Relaxed structures: GaAs/In0.3125Al0.25Ga0.4375As0.25P0.75 on GaAs(001)

Each layer is strained to the substrate's lattice, and an alloy is one quasirandom cell.

Bulk In0.3125Al0.25Ga0.4375As0.25P0.75, strained in its (001) plane (4 Al, 4 As, 7 Ga, 5 In and 12 P atoms), relaxed in r2SCAN+rVV10:
32
Lattice="7.9917 0 0 0 7.9917 0 0 0 11.2233" pbc="T T T"
In 4.027 0.016 0.719
In 4.031 3.983 0.737
Al 7.954 4.006 0.711
Ga 7.969 7.985 0.708
P 6.109 0.004 2.177
As 1.887 4 2.194
P 6.112 3.991 2.182
As 1.896 7.987 2.197
Ga 6.062 2.002 3.508
Al 6.059 5.988 3.499
Ga 1.94 2 3.591
Ga 1.942 5.992 3.58
P 4.01 5.985 4.726
P 4.018 2.005 4.76
P 7.989 5.985 4.94
P 7.974 2.004 4.96
Ga 0.005 4.001 6.294
In 3.977 4.012 6.304
In 4.02 7.975 6.269
Ga 7.969 7.985 6.254
P 6.107 4.086 7.679
P 6.113 7.9 7.677
As 1.884 0.008 7.768
P 1.872 3.988 7.765
In 6.054 1.997 9.092
Al 1.883 5.95 9.122
Al 6.111 5.993 9.06
Ga 1.916 2.041 9.157
As 4.017 5.986 10.317
P 3.908 2.008 10.416
P 0.065 2.005 10.644
P 7.969 5.989 10.568

A superlattice of the two layers (6 Al, 30 As, 35 Ga, 7 In and 18 P atoms), relaxed in r2SCAN:
96
Lattice="7.9917 0 0 0 7.9917 0 0 0 33.789" pbc="T T T"
Ga 4.013 3.994 0.647
Ga 4.013 0.003 0.653
Ga 7.983 0 0.698
Ga 7.982 3.996 0.693
As 2.014 0.001 2.075
As 5.986 0.002 2.102
As 2.013 3.995 2.07
As 5.985 3.994 2.099
Ga 2.007 1.999 3.492
Ga 5.989 1.999 3.51
Ga 2.007 5.993 3.49
Ga 5.989 5.993 3.508
As 0.006 1.998 4.91
As 3.993 1.998 4.919
As 0.006 5.993 4.908
As 3.993 5.993 4.918
Ga 0.002 0 6.328
Ga 3.994 0 6.329
Ga 0.002 3.996 6.328
Ga 3.994 3.996 6.329
As 2.001 0 7.742
As 5.992 0 7.741
As 2 3.996 7.742
As 5.992 3.996 7.741
Ga 2.002 1.998 9.155
Ga 5.988 1.998 9.158
Ga 2.002 5.994 9.154
Ga 5.988 5.994 9.157
As 0.002 1.998 10.556
As 3.992 1.999 10.586
As 0.002 5.993 10.554
As 3.992 5.993 10.585
Ga 3.99 -0.001 12.008
Ga 0.003 3.997 11.964
Ga 3.99 3.996 12.012
Ga 0.003 7.991 11.963
As 1.97 3.996 13.416
As 6.018 3.997 13.391
As 1.971 7.991 13.412
As 6.016 7.99 13.388
Ga 1.952 1.994 14.835
Ga 6.031 1.995 14.799
Ga 1.952 5.997 14.839
Ga 6.029 5.996 14.805
As 4.009 1.997 16.138
As 4.007 5.995 16.146
As 7.968 1.998 16.306
As 7.968 5.994 16.315
Ga 7.938 0.006 17.75
Al 7.939 3.99 17.744
In 4.047 0.005 17.776
In 4.042 3.992 17.774
As 1.889 0.009 19.22
P 6.11 0.001 19.25
As 1.884 3.985 19.216
P 6.112 3.995 19.234
Ga 1.942 1.998 20.636
Ga 6.061 2.005 20.565
Ga 1.936 5.992 20.601
Al 6.063 5.985 20.558
P 4.016 2.007 21.814
P 4.001 5.984 21.766
P 7.979 2.006 22.009
P 0.004 5.983 21.986
Ga 0.008 4.001 23.343
In 4.017 7.972 23.318
Ga 7.972 7.985 23.301
In 3.974 4.016 23.354
P 6.109 4.087 24.727
P 6.115 7.9 24.725
As 1.881 0.007 24.821
P 1.87 3.989 24.819
In 6.059 1.997 26.146
Al 6.118 5.993 26.109
Ga 1.913 2.043 26.212
Al 1.879 5.949 26.175
As 4.019 5.984 27.354
P 3.909 2.01 27.461
P 7.97 5.986 27.63
P 0.066 2.007 27.713
In 4.023 0.012 28.976
In 4.033 3.987 29.002
Al 7.956 4.009 29.012
Ga 7.973 7.982 29.001
P 6.09 0.003 30.446
As 1.907 4.011 30.483
P 6.094 3.994 30.47
As 1.917 7.977 30.482
Ga 6.039 1.993 31.785
Al 6.027 5.999 31.778
Ga 1.974 1.998 31.862
Ga 1.977 5.993 31.891
P 4.022 1.995 33.105
P 4.025 5.998 33.113
P 7.983 1.996 33.18
P 7.97 5.996 33.178
